Relaxed crystal structures

ZnReF6 (R-3), relaxed in r2SCAN:
{"group": "R-3", "cell": {"a": 5.082, "c": 13.92}, "sites": [["Zn", "3a", 0, 0, 0], ["Re", "3b", 0, 0, 0.5], ["F", "18f", 0.0058, 0.369, 0.2488]]}

K2ReF6 (P-3m1), relaxed in r2SCAN:
{"group": "P-3m1", "cell": {"a": 5.85, "c": 4.528}, "sites": [["Re", "1a", 0, 0, 0], ["K", "2d", "1/3", "2/3", 0.7083], ["F", "6i", 0.1641, -0.1641, 0.2299]]}

TiReF8 (Cmmm), relaxed in r2SCAN:
{"group": "Cmmm", "cell": {"a": 5.548, "b": 7.925, "c": 5.566}, "sites": [["Ti", "2a", 0, 0, 0], ["Re", "2c", 0.5, 0, 0.5], ["F", "4i", 0, 0.2248, 0], ["F", "4j", 0, 0.2598, 0.5], ["F", "8o", 0.2498, 0, 0.2457]]}

SnReF8 (Cmmm), relaxed in r2SCAN:
{"group": "Cmmm", "cell": {"a": 5.719, "b": 7.832, "c": 5.706}, "sites": [["Sn", "2a", 0, 0, 0], ["Re", "2c", 0.5, 0, 0.5], ["F", "4i", 0, 0.2399, 0], ["F", "4j", 0, 0.2561, 0.5], ["F", "8o", 0.2555, 0, 0.2507]]}

HgReF6 (R-3), relaxed in r2SCAN:
{"group": "R-3", "cell": {"a": 5.175, "c": 15.317}, "sites": [["Hg", "3a", 0, 0, 0], ["Re", "3b", 0, 0, 0.5], ["F", "18f", 0.035, 0.3561, 0.2423]]}

Ag2ReF6 (P-31m), relaxed in r2SCAN:
{"group": "P-31m", "cell": {"a": 5.535, "c": 5.146}, "sites": [["Re", "1a", 0, 0, 0], ["Ag", "2d", "1/3", "2/3", 0.5], ["F", "6k", 0.2884, 0, 0.222]]}

PdReF6 (R-3), relaxed in r2SCAN:
{"group": "R-3", "cell": {"a": 5.099, "c": 14.542}, "sites": [["Pd", "3a", 0, 0, 0], ["Re", "3b", 0, 0, 0.5], ["F", "18f", 0.0054, 0.3121, 0.4221]]}

ReF4 (P-1), relaxed in r2SCAN:
{"group": "P-1", "cell": {"a": 5.442, "b": 8.078, "c": 5.698, "alpha": 110.59, "beta": 108.01, "gamma": 77.46}, "sites": [["Re", "1c", 0, 0.5, 0], ["Re", "2i", 0.1986, 0.0392, 0.0889], ["F", "2i", 0.1478, 0.2418, -0.0617], ["F", "2i", 0.3512, 0.9044, 0.8031], ["F", "2i", 0.1558, 0.2154, 0.3909], ["F", "2i", 0.3462, 0.8702, 0.2568], ["F", "2i", 0.7664, 0.4622, 0.1474], ["F", "2i", 0.2386, 0.5511, 0.3192]]}

NbReF8 (Cmmm), relaxed in r2SCAN:
{"group": "Cmmm", "cell": {"a": 5.737, "b": 7.93, "c": 5.682}, "sites": [["Nb", "2a", 0, 0, 0], ["Re", "2c", 0.5, 0, 0.5], ["F", "4i", 0, 0.2354, 0], ["F", "4j", 0, 0.2588, 0.5], ["F", "8o", 0.2564, 0, 0.2514]]}

PtReF6 (C2/m), relaxed in r2SCAN:
{"group": "C2/m", "cell": {"a": 9.398, "b": 5.52, "c": 4.771, "beta": 111.23}, "sites": [["Pt", "2a", 0, 0, 0], ["Re", "2d", 0, 0.5, 0.5], ["F", "4i", 0.3268, 0, 0.6176], ["F", "8j", 0.0922, 0.2447, 0.8036]]}

TiReF8 (Cmmm), relaxed in HSE06:
{"group": "Cmmm", "cell": {"a": 5.566, "b": 8.542, "c": 5.571}, "sites": [["Ti", "2a", 0, 0, 0], ["Re", "2c", 0.5, 0, 0.5], ["F", "4i", 0, 0.2062, 0], ["F", "4j", 0, 0.2784, 0.5], ["F", "8o", 0.2486, 0, 0.2459]]}

ReF6 (I4/m), relaxed in r2SCAN:
{"group": "I4/m", "cell": {"a": 5.413, "c": 8.279}, "sites": [["Re", "2a", 0, 0, 0], ["F", "4e", 0, 0, 0.2239], ["F", "8h", 0.2937, 0.1672, 0]]}

Hg2ReF6 (C2/m), relaxed in r2SCAN:
{"group": "C2/m", "cell": {"a": 10.679, "b": 5.475, "c": 5.826, "beta": 117.75}, "sites": [["Re", "2a", 0, 0, 0], ["Hg", "4i", 0.3653, 0, 0.3952], ["F", "4i", 0.0935, 0, 0.7837], ["F", "8j", 0.1484, 0.2311, 0.2207]]}

SnReF6 (R-3), relaxed in r2SCAN:
{"group": "R-3", "cell": {"a": 5.371, "c": 15.691}, "sites": [["Sn", "3a", 0, 0, 0], ["Re", "3b", 0, 0, 0.5], ["F", "18f", 0.0403, 0.371, 0.2408]]}

BaReF6 (R-3), relaxed in r2SCAN:
{"group": "R-3", "cell": {"a": 7.379, "c": 7.353}, "sites": [["Re", "3a", 0, 0, 0], ["Ba", "3b", 0, 0, 0.5], ["F", "18f", 0.0673, 0.2321, 0.1675]]}
